Relaxed structures from a DFT study of Cl substituting for Si at the metastable form of the coincidence interface of tetragonal MoSi2(110) with O-terminated α-quartz SiO2(0001)

They can include metastable forms and reference structures, such as a clean host or a free molecule. Learned potentials proposed many of the starting structures, and made any amorphous part.

A slab (ClMo47O84Si128, net moment 3.6 μB), relaxed in r2SCAN with the first 48 atoms held:
260
Lattice="13.5521 0 0 6.7438 11.755 0 0 0 35.91" pbc="T T F"
Si 11.629 4.915 14.984
Si 16.412 6.561 15.229
Si 6.897 3.696 15.343
Si 12.889 10.057 15.307
Si 10.749 0.169 15.443
Si 2.037 1.526 15.464
O 11.441 3.391 15.498
Si 7.869 8.209 15.552
O 16.243 5.187 16.089
O 13.506 8.804 16.125
O 2.252 0.127 16.235
O 16.265 7.817 16.206
O 7.321 2.45 16.288
O 6.627 4.956 16.338
O 11.479 5.898 16.261
O 17.121 10.687 16.451
O 12.354 11.065 16.483
O 11.217 1.247 16.599
O 8.364 7.029 16.608
O 7.086 9.258 16.568
O 1.825 2.641 16.655
Si 11.406 2.902 17.094
Si 16.162 5.183 17.779
Si 13.852 8.949 17.808
Si 11.579 5.293 17.901
Si 15.999 10.393 17.863
Si 7.041 2.45 17.971
Si 7.023 5.032 18.02
Si 9.335 6.453 18.048
Si 6.999 10.368 17.986
Si 11.564 10.442 18.001
Si 2.583 2.683 18.193
Mo 13.804 3.891 18.23
Mo 16.165 7.792 18.203
Mo 9.335 11.605 18.162
Mo 18.325 11.553 18.248
Mo 4.813 3.811 18.348
Mo 9.316 3.824 18.268
Si 13.864 6.447 18.31
Mo 7.016 7.773 18.266
Mo 11.55 7.816 18.341
Mo 13.792 11.643 18.301
Si 9.194 1.23 18.445
Si 4.851 1.255 18.372
Si 4.839 6.353 18.38
Si 9.421 9.106 18.389
Si 18.327 9.046 18.489
Si 13.203 1.589 18.633
O 3.876 2.506 6.5
O 10.238 9.242 6.722
O 4.841 1.272 6.784
O 8.741 5.082 6.78
O 5.329 7.557 6.795
O 12.906 1.07 6.86
O 15.03 11.207 6.995
O 15.056 5.229 7.105
O 7.734 11 7.83
Si 4.479 2.307 7.988
O 8.235 6.043 7.976
O 17.542 9.394 7.971
Si 13.519 0.514 8.24
Si 9.96 9.836 8.201
O 15.639 4.262 8.256
Si 9.052 4.68 8.315
Si 5.044 8.125 8.28
O 9.097 11.276 8.268
O 16.186 9.052 8.383
Si 15.353 10.525 8.404
O 5.63 3.262 8.568
Si 14.588 5.444 8.643
O 10.536 4.719 8.893
O 6.376 8.699 8.984
O 9.104 8.719 9.006
O 11.324 10.27 8.962
O 12.277 0.009 9.149
O 14.401 1.55 9.117
O 8.245 3.501 9.054
O 13.1 5.122 9.104
O 3.599 1.776 9.211
O 14.002 10.101 9.203
O 4.312 7.11 9.307
O 16.295 11.527 9.266
O 15.156 6.67 9.514
Si 6.758 3.431 9.705
Si 7.731 8.613 9.849
Si 11.731 4.973 9.94
Si 2.189 1.686 9.992
Si 12.583 10.152 9.962
Si 17.695 11.652 10.052
Si 16.592 6.888 10.26
O 6.503 4.803 10.517
O 7.721 7.199 10.631
O 6.718 2.165 10.699
O 2.064 3.095 10.777
O 11.417 6.326 10.768
O 12.417 8.801 10.835
O 10.793 1.249 10.927
O 11.863 3.712 10.941
O 7.771 9.827 10.929
O 3.318 5.495 11.046
O 17.889 10.365 11.032
O 12.563 11.427 10.969
O 2.282 0.474 11.07
O 16.439 8.121 11.305
Si 7.164 5.939 11.452
Si 6.373 0.979 11.725
Si 11.919 7.546 11.701
Si 11.226 2.507 11.812
Si 2.561 4.263 11.755
Si 8.365 10.993 11.862
Si 17.179 9.346 12.06
O 8.469 5.304 12.179
O 14.73 4.821 12.386
O 7.759 0.611 12.5
O 6.011 6.399 12.488
O 9.905 3.076 12.571
O 13.173 7.026 12.584
O 10.68 8.02 12.653
O 7.101 11.536 12.721
O 5.231 1.496 12.764
O 3.614 3.663 12.818
O 9.527 10.412 12.843
O 12.35 1.991 12.867
O 16.076 10.19 12.908
O 18.32 8.716 13.039
Si 9.234 4.382 13.248
Si 14.054 5.916 13.349
Si 5.427 7.362 13.64
Si 15.214 11.388 13.56
Si 13.135 0.827 13.657
Si 4.443 2.582 13.665
Si 10.251 9.218 13.652
O 10.439 5.235 13.931
O 15.244 6.667 14.124
O 13.086 5.095 14.348
O 8.139 3.956 14.357
O 11.607 9.699 14.395
O 9.472 0.507 14.526
O 4.319 6.572 14.508
O 14.038 10.762 14.459
O 18.806 11.709 14.536
O 14.227 1.551 14.611
O 3.371 1.829 14.618
O 5.531 3.379 14.558
O 6.722 7.722 14.559
O 9.174 8.722 14.78
Mo 1.441 1.856 20.424
Si 8.219 3.176 20.435
Si 10.449 4.473 20.382
Si 14.953 4.501 20.423
Si 14.996 7.119 20.445
Si 12.706 8.431 20.435
Si 8.195 11.012 20.421
Si 12.714 10.995 20.432
Si 17.192 11.009 20.418
Si 3.674 0.538 20.473
Si 8.176 0.526 20.534
Mo 10.479 1.846 20.519
Mo 5.931 1.862 20.543
Si 3.691 3.2 20.492
Si 12.69 3.277 20.453
Si 5.946 4.452 20.456
Mo 3.679 5.804 20.535
Mo 8.198 5.799 20.47
Mo 12.716 5.815 20.491
Si 5.954 7.088 20.501
Si 10.464 7.105 20.465
Si 8.158 8.384 20.459
Si 17.176 8.395 20.544
Mo 5.942 9.704 20.541
Mo 14.971 9.703 20.536
Si 12.713 0.452 20.601
Mo 10.43 9.722 20.551
Si 4.827 1.216 22.725
Si 9.359 1.228 22.716
Si 13.866 1.234 22.749
Si 2.54 2.521 22.719
Mo 9.338 3.822 22.748
Mo 13.845 3.822 22.73
Si 7.081 5.135 22.715
Si 11.585 5.144 22.725
Si 16.097 5.141 22.748
Si 4.793 6.43 22.728
Si 9.303 6.424 22.7
Si 13.82 6.45 22.712
Mo 11.578 7.753 22.739
Si 9.318 9.056 22.72
Si 13.844 9.067 22.718
Si 18.362 9.054 22.741
Si 16.075 10.354 22.744
Si 7.079 2.52 22.758
Si 11.583 2.525 22.775
Mo 4.809 3.826 22.754
Mo 7.057 7.741 22.762
Mo 16.096 7.744 22.768
Si 7.06 10.345 22.766
Si 11.58 10.361 22.757
Mo 9.293 11.684 22.755
Mo 13.829 11.673 22.769
Mo 18.344 11.668 22.775
Si 10.46 7.107 24.924
Si 3.684 0.541 25.009
Si 12.711 0.545 25.037
Si 8.214 0.579 25.033
Mo 1.431 1.874 25
Mo 5.944 1.862 24.999
Si 3.683 3.177 25.014
Si 8.206 3.184 25.038
Si 5.915 4.461 24.992
Si 10.448 4.489 25.038
Si 14.96 4.491 25.016
Mo 3.673 5.787 24.994
Mo 8.19 5.784 24.995
Mo 12.703 5.809 24.981
Si 5.944 7.074 25.031
Si 14.973 7.146 24.989
Si 8.182 8.368 25.019
Si 12.732 8.438 25.049
Si 17.229 8.407 24.99
Mo 5.933 9.688 24.991
Mo 10.43 9.702 24.969
Mo 14.956 9.727 25.006
Si 8.18 11.004 25.028
Si 12.717 11.011 25.034
Si 17.225 11.013 25.029
Mo 10.479 1.879 25.066
Si 12.706 3.203 25.085
Si 13.803 1.411 27.164
Si 2.635 2.302 27.24
Mo 4.744 3.787 27.197
Mo 9.351 3.868 27.229
Mo 13.878 3.919 27.231
Si 6.988 4.99 27.224
Si 16.11 5.336 27.239
Si 9.429 6.455 27.171
Si 13.878 6.506 27.176
Mo 7.096 7.611 27.243
Mo 11.604 7.785 27.174
Mo 16.111 7.816 27.202
Si 7.061 10.109 27.218
Si 11.505 10.349 27.211
Si 16.091 10.387 27.195
Mo 9.226 11.584 27.216
Mo 13.818 11.686 27.234
Mo 18.389 11.651 27.238
Si 4.847 1.193 27.257
Si 6.991 2.491 27.277
Si 4.779 6.425 27.276
Si 9.375 9.013 27.261
Si 18.405 8.989 27.265
Si 9.353 1.226 27.447
Si 11.634 5.174 27.354
Mo 11.532 2.554 27.515
Mo 13.826 9.101 27.862
Si 2.545 3.816 28.932
Si 7.081 11.695 28.919
Si 8.15 5.878 29.023
Si 12.7 6.941 29.306
Si 14.995 7.379 29.358
Cl 13.709 10.814 29.616

A slab (ClMo47O84Si128, net moment 3.6 μB), relaxed in r2SCAN with the first 48 atoms held:
260
Lattice="13.5521 0 0 6.7438 11.755 0 0 0 35.91" pbc="T T F"
Si 11.629 4.915 14.984
Si 16.412 6.561 15.229
Si 6.897 3.696 15.343
Si 12.889 10.057 15.307
Si 10.749 0.169 15.443
Si 2.037 1.526 15.464
O 11.441 3.391 15.498
Si 7.869 8.209 15.552
O 16.243 5.187 16.089
O 13.506 8.804 16.125
O 2.252 0.127 16.235
O 16.265 7.817 16.206
O 7.321 2.45 16.288
O 6.627 4.956 16.338
O 11.479 5.898 16.261
O 17.121 10.687 16.451
O 12.354 11.065 16.483
O 11.217 1.247 16.599
O 8.364 7.029 16.608
O 7.086 9.258 16.568
O 1.825 2.641 16.655
Si 11.406 2.902 17.094
Si 16.162 5.183 17.779
Si 13.852 8.949 17.808
Si 11.579 5.293 17.901
Si 15.999 10.393 17.863
Si 7.041 2.45 17.971
Si 7.023 5.032 18.02
Si 9.335 6.453 18.048
Si 6.999 10.368 17.986
Si 11.564 10.442 18.001
Si 2.583 2.683 18.193
Mo 13.804 3.891 18.23
Mo 16.165 7.792 18.203
Mo 9.335 11.605 18.162
Mo 18.325 11.553 18.248
Mo 4.813 3.811 18.348
Mo 9.316 3.824 18.268
Si 13.864 6.447 18.31
Mo 7.016 7.773 18.266
Mo 11.55 7.816 18.341
Mo 13.792 11.643 18.301
Si 9.194 1.23 18.445
Si 4.851 1.255 18.372
Si 4.839 6.353 18.38
Si 9.421 9.106 18.389
Si 18.327 9.046 18.489
Si 13.203 1.589 18.633
O 3.876 2.507 6.5
O 10.237 9.241 6.722
O 4.841 1.272 6.784
O 8.743 5.08 6.781
O 5.328 7.56 6.794
O 12.907 1.071 6.86
O 15.029 11.208 6.995
O 15.057 5.23 7.105
O 7.734 11 7.829
Si 4.479 2.307 7.989
O 8.237 6.042 7.976
O 17.541 9.394 7.972
Si 13.519 0.514 8.239
Si 9.959 9.835 8.201
O 15.64 4.262 8.254
Si 9.052 4.678 8.316
Si 5.043 8.126 8.28
O 9.096 11.275 8.268
O 16.184 9.052 8.382
Si 15.352 10.525 8.404
O 5.63 3.261 8.569
Si 14.588 5.443 8.642
O 10.536 4.715 8.895
O 6.375 8.699 8.985
O 9.103 8.719 9.004
O 11.323 10.268 8.963
O 12.276 0.008 9.146
O 14.4 1.55 9.118
O 8.245 3.499 9.054
O 13.1 5.12 9.101
O 3.598 1.775 9.21
O 14.001 10.102 9.203
O 4.311 7.11 9.306
O 16.294 11.528 9.266
O 15.155 6.668 9.515
Si 6.758 3.431 9.705
Si 7.73 8.614 9.849
Si 11.732 4.973 9.94
Si 2.189 1.686 9.992
Si 12.582 10.153 9.963
Si 17.695 11.652 10.05
Si 16.591 6.888 10.259
O 6.503 4.805 10.514
O 7.721 7.2 10.633
O 6.717 2.167 10.702
O 2.065 3.097 10.775
O 11.418 6.328 10.764
O 12.417 8.804 10.837
O 10.795 1.252 10.923
O 11.865 3.715 10.945
O 7.771 9.829 10.928
O 3.318 5.497 11.047
O 17.888 10.367 11.033
O 12.561 11.429 10.967
O 2.282 0.475 11.071
O 16.438 8.123 11.303
Si 7.165 5.938 11.452
Si 6.373 0.979 11.726
Si 11.92 7.546 11.7
Si 11.227 2.507 11.811
Si 2.562 4.263 11.755
Si 8.366 10.993 11.862
Si 17.18 9.346 12.06
O 8.471 5.302 12.176
O 14.732 4.818 12.389
O 7.761 0.608 12.498
O 6.013 6.395 12.49
O 9.906 3.074 12.572
O 13.174 7.023 12.581
O 10.682 8.017 12.655
O 7.103 11.534 12.724
O 5.234 1.493 12.767
O 3.617 3.661 12.815
O 9.529 10.409 12.841
O 12.351 1.989 12.866
O 16.078 10.188 12.911
O 18.322 8.714 13.036
Si 9.235 4.381 13.247
Si 14.055 5.915 13.349
Si 5.428 7.36 13.639
Si 15.215 11.387 13.56
Si 13.136 0.826 13.658
Si 4.444 2.581 13.665
Si 10.251 9.217 13.651
O 10.439 5.234 13.931
O 15.244 6.667 14.124
O 13.086 5.095 14.348
O 8.138 3.956 14.356
O 11.607 9.699 14.395
O 9.471 0.507 14.526
O 4.319 6.572 14.507
O 14.037 10.762 14.459
O 18.806 11.708 14.536
O 14.227 1.551 14.612
O 3.371 1.828 14.618
O 5.53 3.379 14.559
O 6.721 7.722 14.56
O 9.173 8.722 14.78
Mo 1.443 1.855 20.418
Si 8.217 3.174 20.429
Si 12.688 3.28 20.445
Si 10.45 4.477 20.376
Si 14.954 4.502 20.421
Si 14.998 7.121 20.445
Si 12.708 8.433 20.438
Si 8.194 11.011 20.422
Si 12.714 10.994 20.434
Si 17.191 11.008 20.419
Si 3.675 0.537 20.475
Si 8.176 0.525 20.538
Mo 10.476 1.844 20.517
Mo 5.933 1.859 20.543
Si 3.693 3.2 20.489
Si 5.945 4.452 20.454
Mo 3.68 5.807 20.535
Mo 8.198 5.802 20.466
Mo 12.716 5.819 20.488
Si 5.954 7.091 20.503
Si 10.466 7.107 20.464
Si 8.158 8.387 20.462
Mo 5.941 9.702 20.544
Mo 14.971 9.703 20.54
Si 12.714 0.449 20.599
Si 17.177 8.395 20.554
Mo 10.431 9.721 20.554
Si 4.828 1.215 22.727
Si 9.358 1.223 22.736
Si 13.861 1.238 22.743
Si 2.539 2.523 22.708
Si 7.073 2.517 22.747
Si 11.584 2.526 22.75
Mo 4.81 3.826 22.748
Mo 9.336 3.83 22.728
Mo 13.846 3.826 22.712
Si 7.08 5.138 22.708
Si 11.594 5.147 22.725
Si 16.099 5.139 22.741
Si 4.793 6.431 22.735
Si 9.305 6.43 22.688
Si 13.832 6.452 22.707
Mo 11.584 7.755 22.745
Si 9.319 9.061 22.733
Si 13.85 9.067 22.734
Si 16.076 10.351 22.745
Mo 7.058 7.744 22.769
Mo 16.096 7.742 22.784
Si 18.361 9.055 22.758
Si 7.056 10.345 22.774
Si 11.578 10.363 22.765
Mo 9.289 11.684 22.753
Mo 13.827 11.666 22.781
Mo 18.345 11.66 22.771
Si 10.455 7.115 24.92
Si 3.656 0.553 24.986
Si 8.205 0.58 25.029
Si 12.686 0.551 25.011
Mo 1.415 1.893 24.977
Mo 5.936 1.871 25.007
Mo 10.46 1.879 24.996
Si 3.685 3.164 25.016
Si 8.229 3.19 24.984
Si 5.917 4.452 24.986
Si 10.452 4.476 24.989
Si 14.964 4.496 24.978
Mo 3.677 5.767 24.987
Mo 8.196 5.781 24.986
Mo 12.72 5.803 24.984
Si 5.943 7.077 25.034
Si 8.177 8.377 25.035
Si 12.732 8.423 25.039
Si 17.232 8.399 25.019
Mo 5.928 9.691 25.02
Mo 10.425 9.711 24.983
Mo 14.97 9.712 25.029
Si 8.167 11.011 25.04
Si 12.678 3.183 25.071
Si 14.98 7.122 25.06
Si 12.704 11.007 25.072
Si 17.215 11.02 25.059
Si 13.774 1.383 27.098
Si 4.699 1.143 27.212
Si 7.169 2.532 27.189
Mo 4.822 3.753 27.232
Mo 9.381 3.87 27.21
Mo 13.803 3.879 27.185
Si 7.025 5.051 27.179
Si 11.591 5.17 27.176
Si 4.766 6.356 27.247
Si 9.402 6.471 27.164
Mo 7.09 7.616 27.246
Mo 16.143 7.741 27.233
Mo 11.579 7.79 27.178
Mo 9.213 11.652 27.208
Mo 18.354 11.733 27.235
Si 9.421 1.273 27.326
Si 2.486 2.531 27.26
Si 16.166 5.117 27.256
Si 18.39 9.002 27.306
Si 9.349 9.055 27.274
Si 7.033 10.108 27.308
Si 11.464 10.369 27.313
Si 16.074 10.394 27.284
Mo 13.782 11.71 27.255
Si 13.907 6.412 27.38
Mo 13.797 9.127 27.584
Mo 11.596 2.586 27.955
Si 7.071 11.745 28.921
Si 5.864 2.008 29.032
Si 8.174 5.84 29.034
Si 12.706 7.337 29.34
Si 14.942 7.734 29.401
Cl 12.997 3.484 29.69

A slab (ClMo47O84Si128, net moment 3.6 μB), relaxed in r2SCAN with the first 48 atoms held:
260
Lattice="13.5521 0 0 6.7438 11.755 0 0 0 35.91" pbc="T T F"
Si 11.629 4.915 14.984
Si 16.412 6.561 15.229
Si 6.897 3.696 15.343
Si 12.889 10.057 15.307
Si 10.749 0.169 15.443
Si 2.037 1.526 15.464
O 11.441 3.391 15.498
Si 7.869 8.209 15.552
O 16.243 5.187 16.089
O 13.506 8.804 16.125
O 2.252 0.127 16.235
O 16.265 7.817 16.206
O 7.321 2.45 16.288
O 6.627 4.956 16.338
O 11.479 5.898 16.261
O 17.121 10.687 16.451
O 12.354 11.065 16.483
O 11.217 1.247 16.599
O 8.364 7.029 16.608
O 7.086 9.258 16.568
O 1.825 2.641 16.655
Si 11.406 2.902 17.094
Si 16.162 5.183 17.779
Si 13.852 8.949 17.808
Si 11.579 5.293 17.901
Si 15.999 10.393 17.863
Si 7.041 2.45 17.971
Si 7.023 5.032 18.02
Si 9.335 6.453 18.048
Si 6.999 10.368 17.986
Si 11.564 10.442 18.001
Si 2.583 2.683 18.193
Mo 13.804 3.891 18.23
Mo 16.165 7.792 18.203
Mo 9.335 11.605 18.162
Mo 18.325 11.553 18.248
Mo 4.813 3.811 18.348
Mo 9.316 3.824 18.268
Si 13.864 6.447 18.31
Mo 7.016 7.773 18.266
Mo 11.55 7.816 18.341
Mo 13.792 11.643 18.301
Si 9.194 1.23 18.445
Si 4.851 1.255 18.372
Si 4.839 6.353 18.38
Si 9.421 9.106 18.389
Si 18.327 9.046 18.489
Si 13.203 1.589 18.633
O 3.879 2.505 6.499
O 10.236 9.24 6.722
O 4.843 1.269 6.784
O 8.734 5.083 6.781
O 5.328 7.556 6.796
O 12.907 1.067 6.86
O 15.031 11.206 6.994
O 15.058 5.228 7.105
O 7.734 10.999 7.831
Si 4.482 2.305 7.988
O 8.227 6.043 7.978
O 17.542 9.392 7.97
Si 13.52 0.513 8.241
Si 9.96 9.834 8.201
O 15.642 4.262 8.255
Si 9.05 4.683 8.316
Si 5.044 8.124 8.28
O 9.097 11.274 8.269
O 16.185 9.051 8.383
Si 15.353 10.525 8.403
O 5.634 3.259 8.567
Si 14.589 5.442 8.643
O 10.536 4.728 8.887
O 6.377 8.698 8.983
O 9.105 8.717 9.006
O 11.324 10.267 8.962
O 14.403 1.55 9.117
O 8.249 3.502 9.057
O 13.1 5.119 9.102
O 12.278 0.009 9.15
O 3.601 1.776 9.211
O 14.002 10.102 9.203
O 4.312 7.111 9.309
O 16.297 11.527 9.265
O 15.155 6.667 9.515
Si 6.761 3.431 9.705
Si 7.73 8.614 9.849
Si 11.731 4.974 9.937
Si 2.191 1.686 9.991
Si 12.584 10.153 9.962
Si 17.695 11.65 10.052
Si 16.591 6.887 10.261
O 6.503 4.806 10.514
O 7.72 7.202 10.636
O 6.72 2.167 10.701
O 2.066 3.096 10.776
O 11.42 6.326 10.768
O 12.419 8.803 10.837
O 10.793 1.245 10.931
O 11.857 3.71 10.936
O 7.77 9.831 10.926
O 3.319 5.495 11.047
O 17.889 10.362 11.03
O 12.562 11.43 10.966
O 2.284 0.475 11.07
O 16.436 8.12 11.306
Si 7.165 5.938 11.452
Si 6.373 0.98 11.725
Si 11.92 7.547 11.701
Si 11.225 2.506 11.811
Si 2.56 4.263 11.755
Si 8.365 10.994 11.862
Si 17.179 9.345 12.06
O 8.471 5.301 12.176
O 14.729 4.821 12.385
O 7.759 0.609 12.499
O 6.012 6.394 12.491
O 9.906 3.074 12.572
O 13.174 7.027 12.585
O 10.681 8.019 12.653
O 7.102 11.538 12.721
O 5.231 1.496 12.764
O 3.612 3.663 12.819
O 9.527 10.41 12.842
O 12.352 1.994 12.865
O 16.078 10.19 12.909
O 18.32 8.713 13.037
Si 9.235 4.381 13.248
Si 14.054 5.916 13.349
Si 5.428 7.36 13.64
Si 15.214 11.387 13.56
Si 13.135 0.829 13.656
Si 4.443 2.582 13.665
Si 10.251 9.218 13.651
O 10.439 5.234 13.931
O 15.244 6.666 14.123
O 13.086 5.095 14.348
O 8.139 3.957 14.357
O 11.606 9.7 14.394
O 9.471 0.506 14.526
O 4.319 6.571 14.508
O 14.038 10.761 14.459
O 18.806 11.711 14.535
O 14.227 1.552 14.611
O 3.372 1.828 14.619
O 5.531 3.379 14.558
O 6.722 7.722 14.559
O 9.174 8.721 14.78
Mo 1.443 1.857 20.425
Si 8.216 3.175 20.43
Si 10.451 4.475 20.376
Si 14.955 4.502 20.422
Si 14.995 7.119 20.446
Si 12.706 8.431 20.44
Si 8.196 11.012 20.416
Si 12.713 10.994 20.433
Si 17.191 11.008 20.416
Si 3.675 0.538 20.475
Si 8.174 0.524 20.536
Mo 10.478 1.846 20.516
Mo 5.931 1.859 20.545
Si 3.693 3.201 20.495
Si 12.692 3.279 20.45
Si 5.944 4.45 20.457
Mo 3.679 5.804 20.537
Mo 8.199 5.799 20.468
Mo 12.718 5.817 20.493
Si 5.954 7.088 20.499
Si 10.466 7.107 20.465
Si 8.159 8.385 20.458
Si 17.174 8.394 20.545
Mo 5.941 9.706 20.538
Mo 14.968 9.703 20.542
Si 12.714 0.452 20.598
Mo 10.431 9.722 20.554
Si 4.831 1.219 22.73
Si 9.36 1.222 22.712
Si 13.867 1.236 22.742
Si 2.544 2.526 22.724
Mo 9.338 3.822 22.732
Mo 13.847 3.825 22.728
Si 7.075 5.135 22.713
Si 16.1 5.14 22.749
Si 11.591 5.15 22.724
Si 4.793 6.427 22.729
Si 9.307 6.429 22.692
Si 13.824 6.451 22.72
Si 9.321 9.057 22.727
Si 13.843 9.066 22.732
Si 18.361 9.054 22.735
Si 16.076 10.351 22.741
Si 7.07 2.518 22.753
Si 11.587 2.526 22.762
Mo 4.81 3.825 22.759
Mo 7.057 7.744 22.751
Mo 16.094 7.74 22.776
Mo 11.579 7.754 22.75
Si 7.059 10.344 22.755
Si 11.58 10.36 22.765
Mo 9.294 11.684 22.756
Mo 13.826 11.67 22.785
Mo 18.345 11.665 22.769
Si 3.679 0.543 24.985
Si 8.208 0.582 25.034
Si 12.706 0.551 25.021
Mo 1.432 1.879 24.994
Mo 5.942 1.876 25.026
Mo 10.488 1.874 25.039
Si 3.701 3.187 25.048
Si 8.221 3.179 24.975
Si 5.933 4.459 25.033
Si 10.459 4.49 24.988
Si 14.963 4.497 25.01
Mo 3.681 5.782 25.002
Mo 8.181 5.797 24.966
Mo 12.7 5.81 24.995
Si 5.94 7.075 25.008
Si 10.444 7.104 24.951
Si 14.97 7.137 25.026
Si 8.174 8.371 25.011
Si 17.227 8.407 24.982
Mo 5.934 9.681 24.987
Mo 10.421 9.701 24.993
Mo 14.967 9.72 25.013
Si 8.176 11.009 25.009
Si 17.216 11.011 25.037
Si 12.701 3.2 25.079
Si 12.721 8.424 25.072
Si 12.712 11 25.072
Mo 9.387 3.83 27.116
Si 13.808 1.393 27.156
Si 2.6 2.347 27.226
Mo 13.886 3.91 27.216
Si 7.145 5.08 27.232
Si 4.807 6.402 27.235
Si 9.313 6.381 27.192
Mo 11.547 7.768 27.216
Mo 16.132 7.808 27.192
Si 9.337 9.019 27.243
Si 18.344 9.05 27.223
Si 7.043 10.171 27.19
Mo 9.217 11.602 27.202
Mo 18.386 11.662 27.228
Si 4.753 1.105 27.255
Si 7.146 2.573 27.251
Mo 4.804 3.765 27.292
Si 11.623 5.151 27.338
Si 16.149 5.317 27.285
Si 13.888 6.475 27.293
Mo 7.061 7.668 27.288
Si 11.469 10.347 27.323
Si 16.05 10.411 27.272
Mo 13.802 11.708 27.251
Si 9.381 1.221 27.397
Mo 11.564 2.549 27.532
Mo 13.789 9.116 27.631
Si 7.093 11.697 28.941
Si 2.477 3.786 28.982
Si 5.89 1.925 29.103
Si 12.742 7.254 29.341
Si 14.97 7.769 29.406
Cl 7.146 7.874 29.665
